Relaxed surfaces of Ba3NiTa2O9 (P-3m1)

Miller indices refer to the conventional cell with roughly a = 5.8 Å, c = 7.1 Å. A slab's termination, or an adsorbate's site, needn't be the most stable one. Unless it was free, the lattice is the bulk crystal's, which may come from another functional.

A (01-12) slab (12 Ba, 4 Ni, 36 O and 8 Ta atoms), relaxed in r2SCAN:
60
Lattice="5.7572 0 0 0 12.2315 0 0 0 27.3492" pbc="T T F"
O 2.83 1.814 7.491
O 2.83 6.586 8.496
Ba 5.709 6.774 8.47
Ta 2.83 0.37 8.597
O 1.306 11.561 8.833
O 4.355 11.561 8.832
Ba 2.831 3.935 9.255
O 5.709 4.276 9.343
Ni 5.709 10.21 9.491
O 1.378 8.719 9.81
O 4.284 8.719 9.809
Ta 2.831 7.489 10.14
O 2.831 1.295 10.231
Ba 5.709 1.314 10.408
O 1.395 6.134 10.828
O 4.266 6.134 10.829
Ta 5.709 4.682 11.256
Ba 2.831 10.762 11.297
O 5.709 10.847 11.367
O 1.361 3.397 11.644
O 4.301 3.397 11.644
Ba 5.71 8.078 12.235
O 2.831 8.18 12.232
Ni 2.831 2.027 12.275
O 1.349 0.606 12.73
O 4.313 0.606 12.73
O 5.71 5.364 13.133
Ba 2.831 5.347 13.181
Ta 5.71 11.581 13.179
O 1.391 10.162 13.674
O 4.27 10.162 13.674
O 2.831 2.729 14.215
Ba 5.709 2.745 14.168
Ta 2.831 8.743 14.169
O 1.434 7.487 14.618
O 4.228 7.487 14.618
Ba 2.831 0.015 15.114
Ni 5.71 6.065 15.073
O 5.71 12.144 15.115
O 1.423 4.696 15.703
O 4.239 4.696 15.703
O 2.831 9.478 15.98
Ta 2.831 3.41 16.092
Ba 5.71 9.563 16.052
O 1.388 1.959 16.519
O 4.274 1.959 16.519
Ba 2.831 6.779 16.941
O 5.71 6.797 17.117
Ta 5.709 0.604 17.208
O 1.405 11.606 17.538
O 4.256 11.605 17.538
Ni 2.831 10.114 17.857
O 2.831 3.816 18.005
Ba 5.709 4.158 18.094
O 1.477 8.764 18.514
O 4.185 8.763 18.514
Ta 5.71 7.722 18.751
Ba 2.831 1.319 18.878
O 5.709 1.507 18.853
O 5.709 6.279 19.857

A (01-12) slab with OH added as an adsorbate (12 Ba, 1 H, 4 Ni, 37 O and 8 Ta atoms, net moment 1 μB), relaxed in r2SCAN with the first 43 atoms held:
62
Lattice="5.7572 0 0 0 12.2315 0 0 0 27.3492" pbc="T T F"
O 2.83 1.814 6.241
O 2.83 6.586 7.246
Ba 5.709 6.774 7.22
Ta 2.83 0.37 7.347
O 1.306 11.561 7.583
O 4.355 11.561 7.582
Ba 2.831 3.935 8.005
O 5.709 4.276 8.093
Ni 5.709 10.21 8.241
O 1.378 8.719 8.56
O 4.284 8.719 8.559
Ta 2.831 7.489 8.89
O 2.831 1.295 8.981
Ba 5.709 1.314 9.158
O 1.395 6.134 9.578
O 4.266 6.134 9.579
Ta 5.709 4.682 10.006
Ba 2.831 10.762 10.047
O 5.709 10.847 10.117
O 1.361 3.397 10.394
O 4.301 3.397 10.394
Ni 2.831 2.027 11.025
Ba 5.71 8.078 10.985
O 2.831 8.18 10.982
O 1.349 0.606 11.48
O 4.313 0.606 11.48
Ba 2.831 5.347 11.931
O 5.71 5.364 11.883
Ta 5.71 11.581 11.929
O 1.391 10.162 12.424
O 4.27 10.162 12.424
Ba 5.709 2.745 12.918
Ta 2.831 8.743 12.919
O 2.831 2.729 12.965
O 1.434 7.487 13.368
O 4.228 7.487 13.368
Ni 5.71 6.065 13.823
Ba 2.831 0.015 13.864
O 5.71 12.144 13.865
O 1.423 4.696 14.453
O 4.239 4.696 14.453
O 2.831 9.478 14.73
Ta 2.831 3.41 14.842
Ba 5.714 9.564 14.779
O 4.259 1.938 15.252
O 1.346 1.962 15.261
Ba 2.863 6.738 15.679
Ta 5.701 0.602 15.912
O 5.715 6.746 15.854
O 4.241 11.53 16.149
O 1.387 11.581 16.163
Ni 2.846 10.147 16.605
O 2.83 3.822 16.738
Ba 5.726 4.108 16.855
O 1.525 8.763 17.087
O 4.222 8.712 17.239
Ta 0.02 7.714 17.451
O 5.678 1.433 17.589
Ba 2.822 1.14 17.699
O 2.837 10.779 18.316
O 0.071 6.314 18.599
H 3.396 10.126 18.756

A (01-12) slab with OH added as an adsorbate (12 Ba, 1 H, 4 Ni, 37 O and 8 Ta atoms, net moment 1 μB), relaxed in r2SCAN with the first 43 atoms held:
62
Lattice="5.7572 0 0 0 12.2315 0 0 0 27.3492" pbc="T T F"
O 2.83 1.814 6.241
O 2.83 6.586 7.246
Ba 5.709 6.774 7.22
Ta 2.83 0.37 7.347
O 1.306 11.561 7.583
O 4.355 11.561 7.582
Ba 2.831 3.935 8.005
O 5.709 4.276 8.093
Ni 5.709 10.21 8.241
O 1.378 8.719 8.56
O 4.284 8.719 8.559
Ta 2.831 7.489 8.89
O 2.831 1.295 8.981
Ba 5.709 1.314 9.158
O 1.395 6.134 9.578
O 4.266 6.134 9.579
Ta 5.709 4.682 10.006
Ba 2.831 10.762 10.047
O 5.709 10.847 10.117
O 1.361 3.397 10.394
O 4.301 3.397 10.394
Ni 2.831 2.027 11.025
Ba 5.71 8.078 10.985
O 2.831 8.18 10.982
O 1.349 0.606 11.48
O 4.313 0.606 11.48
Ba 2.831 5.347 11.931
O 5.71 5.364 11.883
Ta 5.71 11.581 11.929
O 1.391 10.162 12.424
O 4.27 10.162 12.424
Ba 5.709 2.745 12.918
Ta 2.831 8.743 12.919
O 2.831 2.729 12.965
O 1.434 7.487 13.368
O 4.228 7.487 13.368
Ni 5.71 6.065 13.823
Ba 2.831 0.015 13.864
O 5.71 12.144 13.865
O 1.423 4.696 14.453
O 4.239 4.696 14.453
O 2.831 9.478 14.73
Ta 2.831 3.41 14.842
Ba 5.71 9.425 14.871
O 1.395 1.975 15.259
O 4.268 1.976 15.258
O 5.709 6.708 15.529
Ba 2.832 6.82 15.835
Ta 5.709 0.615 15.951
O 1.412 11.636 16.302
O 4.249 11.636 16.301
Ni 2.831 10.194 16.572
O 2.831 3.851 16.751
Ba 5.709 4.286 16.757
O 1.429 8.847 17.237
O 4.233 8.85 17.235
Ba 2.83 1.367 17.625
O 5.71 1.536 17.583
Ta 5.709 8.281 18.199
O 5.706 6.484 18.339
O 5.708 9.095 19.951
H 5.701 8.607 20.774

A (01-12) slab (12 Ba, 4 Ni, 36 O and 8 Ta atoms), relaxed in r2SCAN+U:
60
Lattice="5.7638 0 0 0 12.2451 0 0 0 27.3618" pbc="T T F"
O 2.833 1.825 7.495
O 2.833 6.588 8.501
Ba 5.716 6.775 8.475
Ta 2.834 0.379 8.598
O 1.311 11.583 8.829
O 4.357 11.583 8.829
Ba 2.834 3.942 9.258
O 5.715 4.286 9.344
Ni 5.716 10.221 9.486
O 1.382 8.724 9.809
O 4.286 8.724 9.808
Ta 2.834 7.495 10.143
O 2.834 1.298 10.234
Ba 5.716 1.314 10.414
O 1.397 6.142 10.834
O 4.271 6.142 10.834
Ta 5.716 4.688 11.26
Ba 2.834 10.773 11.302
O 5.716 10.86 11.376
O 1.359 3.404 11.645
O 4.309 3.403 11.646
Ba 5.716 8.087 12.238
O 2.834 8.192 12.234
Ni 2.834 2.031 12.28
O 1.348 0.604 12.737
O 4.321 0.604 12.737
O 5.716 5.368 13.135
Ba 2.834 5.356 13.184
Ta 5.716 11.592 13.186
O 1.393 10.174 13.68
O 4.275 10.174 13.68
O 2.834 2.735 14.226
Ba 5.716 2.747 14.177
Ta 2.834 8.756 14.174
O 1.439 7.499 14.623
O 4.23 7.499 14.623
Ba 2.834 0.016 15.123
Ni 5.716 6.072 15.081
O 5.716 12.156 15.126
O 1.427 4.7 15.715
O 4.241 4.7 15.715
O 2.834 9.488 15.984
Ta 2.834 3.415 16.1
Ba 5.716 9.575 16.06
O 1.389 1.961 16.526
O 4.279 1.962 16.526
Ba 2.834 6.789 16.948
O 5.716 6.805 17.126
Ta 5.716 0.608 17.218
O 1.405 11.625 17.552
O 4.264 11.624 17.552
Ni 2.834 10.127 17.874
O 2.834 3.817 18.016
Ba 5.716 4.161 18.103
O 1.475 8.766 18.531
O 4.193 8.765 18.531
Ta 5.716 7.725 18.763
Ba 2.834 1.328 18.886
O 5.716 1.515 18.86
O 5.716 6.278 19.866

A (01-12) slab (12 Ba, 4 Ni, 36 O and 8 Ta atoms, net moment 0.5 μB), relaxed in r2SCAN+U with the first 25 atoms held:
60
Lattice="5.7638 0 0 0 12.2451 0 0 0 27.8396" pbc="T T F"
Ni 0 6.086 11.785
O 0 12.209 11.785
Ba 2.882 12.209 11.785
O 1.483 4.669 12.301
O 4.281 4.669 12.301
Ta 2.882 3.402 12.69
O 2.882 9.479 12.672
Ba 0 9.462 12.779
O 1.441 1.999 13.23
O 4.323 1.999 13.23
Ba 2.882 6.78 13.681
Ta 0 0.595 13.77
O 0 6.763 13.788
O 1.399 11.573 14.159
O 4.365 11.573 14.159
Ba 0 4.033 14.675
O 2.882 4.033 14.675
Ni 2.882 10.156 14.675
O 1.399 8.739 15.192
O 4.365 8.739 15.192
O 0 1.303 15.562
Ta 0 7.472 15.581
Ba 2.882 1.286 15.669
O 1.441 6.068 16.12
O 4.323 6.068 16.12
Ba 2.882 10.694 8.029
O 0 10.587 8.079
O 2.882 8.274 8.904
Ba 0 7.907 9.045
O 1.411 0.527 9.246
O 4.353 0.527 9.246
Ni 2.882 1.661 9.288
Ta 0 11.513 9.735
O 0 5.371 9.788
Ba 2.882 5.513 9.988
O 1.457 10.221 10.35
O 4.307 10.221 10.35
O 2.882 2.839 10.728
Ba 0 2.894 10.8
Ta 2.882 8.79 10.879
O 1.481 7.512 11.225
O 4.283 7.512 11.225
O 2.882 10.832 16.619
Ba 0 10.905 16.653
Ta 2.882 4.598 16.814
O 1.423 3.387 17.03
O 4.341 3.387 17.03
Ni 0 1.906 17.462
O 0 8.213 17.543
Ba 2.882 8.013 17.776
O 1.497 0.587 17.977
O 4.267 0.587 17.977
Ta 2.882 11.544 18.338
O 2.882 5.383 18.464
Ba 0 5.457 18.833
O 1.455 10.291 19.015
O 4.309 10.291 19.015
Ta 0 8.827 19.376
O 1.307 7.649 19.888
O 4.456 7.649 19.888

A (0001) slab (12 Ba, 4 Ni, 36 O and 8 Ta atoms), relaxed in r2SCAN+U:
60
Lattice="5.7638 0 0 0 9.9832 0 0 0 29.9812" pbc="T T F"
Ni 2.882 4.978 8.48
Ba 2.882 1.482 9.013
O 1.381 4.135 9.054
O 4.383 4.135 9.054
O 2.882 6.699 9.085
Ba 0 6.846 9.118
O 0 1.718 9.2
O 1.488 9.11 9.226
O 4.276 9.11 9.226
Ta 0 3.283 10.143
Ta 2.882 8.341 10.17
Ba 0 -0.001 11.377
O 2.882 0.01 11.442
O 1.461 2.529 11.403
O 4.303 2.529 11.403
O 0 5.022 11.428
O 1.434 7.437 11.46
O 4.329 7.437 11.46
Ba 2.882 4.995 11.611
Ta 2.882 1.663 12.684
Ta 0 6.648 12.698
O 1.479 0.874 13.724
O 4.285 0.874 13.724
O 0 8.273 13.744
Ba 0 3.327 13.847
O 2.882 3.275 13.755
O 1.395 5.831 13.783
O 4.368 5.831 13.783
Ba 2.882 8.318 13.847
Ni 2.882 4.993 15.03
Ni 0 9.981 14.952
Ba 2.882 1.664 16.135
Ba 0 6.656 16.135
O 0 1.716 16.227
O 2.882 6.701 16.238
O 1.486 9.144 16.2
O 4.277 9.144 16.2
O 1.403 4.117 16.259
O 4.361 4.117 16.259
Ta 0 3.328 17.298
Ta 2.882 8.326 17.284
Ba 0 9.979 18.371
O 0 4.981 18.541
O 1.448 7.537 18.522
O 4.316 7.537 18.522
O 1.421 2.462 18.579
O 4.343 2.462 18.579
Ba 2.882 4.991 18.605
O 2.882 9.952 18.555
Ta 2.882 1.708 19.84
Ta 0 6.633 19.812
O 2.882 3.274 20.781
O 1.394 5.865 20.756
O 4.37 5.865 20.756
O 1.501 0.857 20.929
O 4.263 0.857 20.929
Ba 2.882 8.128 20.864
O 0 8.276 20.896
Ba 0 3.509 20.969
Ni 0 0.013 21.502

A (11-21) slab (24 Ba, 8 Ni, 72 O and 16 Ta atoms), relaxed in r2SCAN+U:
120
Lattice="9.9832 0 0 0 15.3078 0 0 0 27.3368" pbc="T T F"
O 9.254 15.073 7.725
O 3.891 6.016 8.029
O 4.695 8.586 8.529
Ba 9.935 8.905 8.501
O 5.896 3.96 8.877
O 0.673 11.433 8.926
O 1.351 6.751 9.043
Ta 3.276 7.464 8.961
Ta 8.014 15.213 9.021
O 6.646 13.917 9.098
Ba 6.436 6.57 9.152
Ba 1.544 14.281 9.225
O 7.534 1.623 9.631
O 2.301 9.264 9.711
O 7.649 9.449 9.737
O 2.373 1.679 9.793
Ba 3.379 4.168 9.8
Ni 9.96 5.609 9.933
Ni 4.947 13.194 9.93
O 3.289 12.058 10.034
O 8.396 4.323 10.163
Ba 8.346 11.967 10.251
Ta 6.677 3.392 10.408
O 9.001 7.191 10.464
Ta 1.699 11.022 10.455
O 9.096 14.709 10.451
O 4.103 14.811 10.497
O 3.921 6.946 10.633
Ba 4.961 9.789 10.877
Ba 0.035 2.181 11.023
O 5.016 2.221 10.993
O 0.013 9.831 11.109
Ta 3.333 1.06 11.327
O 0.969 4.831 11.423
O 5.935 4.85 11.437
Ta 8.239 8.715 11.441
O 0.868 12.517 11.426
O 5.822 12.429 11.485
O 1.714 0.013 11.835
O 6.604 7.73 11.76
Ba 6.546 0.003 12.045
Ba 1.602 7.644 11.972
O 7.532 2.655 12.341
O 2.579 10.417 12.317
O 2.511 2.697 12.372
Ni 4.994 6.509 12.38
O 7.453 10.359 12.392
Ni 0.04 14.162 12.386
Ba 8.296 5.489 12.773
O 8.233 13.047 12.783
Ba 3.24 13.176 12.828
O 3.335 5.348 12.893
O 4.153 0.555 13.122
O 9.152 0.571 13.243
Ta 1.72 4.384 13.21
O 9.054 8.141 13.153
O 4.132 8.268 13.275
Ta 6.621 12.038 13.266
O 0 3.244 13.588
Ba 4.997 3.252 13.627
O 4.992 10.922 13.747
Ba 9.978 10.913 13.71
Ta 8.355 2.128 14.07
O 0.86 5.898 14.06
Ta 3.272 9.781 14.125
O 5.823 13.595 14.093
O 5.922 6.025 14.183
O 0.839 13.611 14.213
O 1.657 8.817 14.442
Ba 1.752 0.989 14.508
O 6.743 1.118 14.553
Ba 6.679 8.677 14.564
Ni 4.952 0.003 14.95
O 7.523 3.807 14.943
O 2.414 3.748 15.019
Ni -0.001 7.656 14.955
O 2.48 11.468 14.964
O 7.443 11.511 14.995
Ba 8.429 14.163 15.292
Ba 3.39 6.522 15.364
O 3.278 14.152 15.499
O 8.371 6.436 15.576
O 4.124 1.648 15.909
O 9.154 1.737 15.85
Ta 6.737 5.451 15.895
O 4.024 9.335 15.912
O 9.042 9.317 15.899
Ta 1.66 13.105 16.008
O 4.979 4.334 16.227
O 9.959 11.946 16.343
Ba 4.957 11.984 16.313
Ba 0.031 4.377 16.459
O 1.071 7.219 16.703
O 0.891 14.663 16.838
Ta 3.294 3.143 16.881
O 5.975 6.974 16.873
Ta 8.298 10.774 16.928
O 5.879 14.764 16.886
Ba 6.63 2.197 17.085
O 6.58 9.842 17.172
O 1.703 2.108 17.302
Ni 0.046 0.972 17.406
Ni 5.016 8.557 17.403
Ba 1.612 9.998 17.541
O 2.619 12.486 17.543
O 7.327 4.717 17.599
O 2.692 4.902 17.625
O 7.439 12.541 17.706
Ba 3.448 15.193 18.112
O 8.329 0.247 18.235
Ba 8.54 7.596 18.184
O 3.641 7.416 18.294
Ta 6.96 14.26 18.315
O 4.319 2.732 18.409
Ta 1.717 6.701 18.375
O 9.08 10.206 18.459
Ba 5.04 5.261 18.835
O 0.298 5.578 18.806
O 1.1 8.148 19.308
O 5.721 14.403 19.611

A (10-11) slab (18 Ba, 6 Ni, 54 O and 12 Ta atoms), relaxed in r2SCAN+U with the first 36 atoms held:
90
Lattice="9.1378 0 0 -3.6356 10.9393 0 0 0 28.045" pbc="T T F"
O 4.593 0.008 11.982
Ni -0.885 2.743 11.982
O 3.684 2.743 11.982
O 2.775 5.478 11.982
Ni -2.702 8.213 11.982
O 1.866 8.213 11.982
O 6.355 2.112 12.667
Ba 5.548 4.881 12.684
O 4.537 7.582 12.667
Ba 3.73 10.35 12.684
O 0.079 1.501 13.396
Ta 4.656 1.548 13.383
O -0.857 4.315 13.396
O -1.739 6.97 13.396
Ta 2.839 7.017 13.383
O -2.674 9.784 13.396
O 2.775 0.922 14.022
Ba 1.866 3.657 14.022
O 0.958 6.392 14.022
Ba 0.049 9.127 14.022
O 5.472 0.344 14.649
O 4.589 3 14.649
O 3.654 5.814 14.649
O 2.772 8.469 14.649
Ta 0.894 0.297 14.662
Ta -0.924 5.767 14.662
Ba 7.323 2.434 15.361
O 6.516 5.203 15.378
Ba 5.505 7.903 15.361
O 4.698 10.672 15.378
O 0.958 1.837 16.063
O 0.049 4.572 16.063
Ni 4.618 4.572 16.063
O -0.86 7.306 16.063
O -1.769 10.041 16.063
Ni 2.8 10.041 16.063
O 5.538 6.552 8.192
O -3.177 10.824 8.232
O 7.208 1.167 8.277
O -1.036 5.507 8.325
Ni 0.636 6.269 8.434
Ba 0.046 2.931 8.595
Ba -1.888 8.723 8.574
O 1.876 5.178 9.297
O 0.883 7.895 9.284
Ta 4.466 10.838 9.34
O 2.677 2.502 9.37
Ta 6.383 5.367 9.354
O 0.009 10.572 9.395
Ba 5.265 1.802 9.772
Ba 3.644 7.316 9.932
O 2.763 9.942 9.932
O 4.646 4.564 9.966
O 7.297 3.855 10.34
O 5.425 9.332 10.431
Ta 0.863 9.418 10.549
Ta 2.708 3.918 10.554
O 8.449 1.146 10.685
O 6.593 6.597 10.702
Ba 1.85 0.573 11.264
O 1 3.435 11.303
O -0.808 8.808 11.312
Ba 0.026 6.046 11.423
Ba 1.913 6.658 16.624
O 2.714 3.997 16.721
Ba 3.725 1.203 16.782
O 0.902 9.39 16.758
O 3.618 8.65 17.341
O 5.44 3.185 17.358
Ta 1.054 3.351 17.496
Ta -0.799 8.875 17.491
O 6.585 0.604 17.626
O 4.708 6.036 17.711
O -0.794 2.7 18.109
Ba -1.739 5.555 18.09
O 6.406 8.182 18.078
Ba 0.234 0.105 18.309
O 1.962 2.236 18.659
Ta 6.445 2.365 18.707
O 0.99 4.872 18.743
Ta 4.53 7.814 18.691
O -0.83 10.29 18.667
O 0.063 7.632 18.767
Ba 3.759 4.157 19.465
Ba 1.835 9.967 19.456
Ni 1.268 6.497 19.607
O 3.063 6.901 19.709
O 5.233 1.48 19.809
O 6.411 3.925 19.766
O 4.505 9.259 19.86
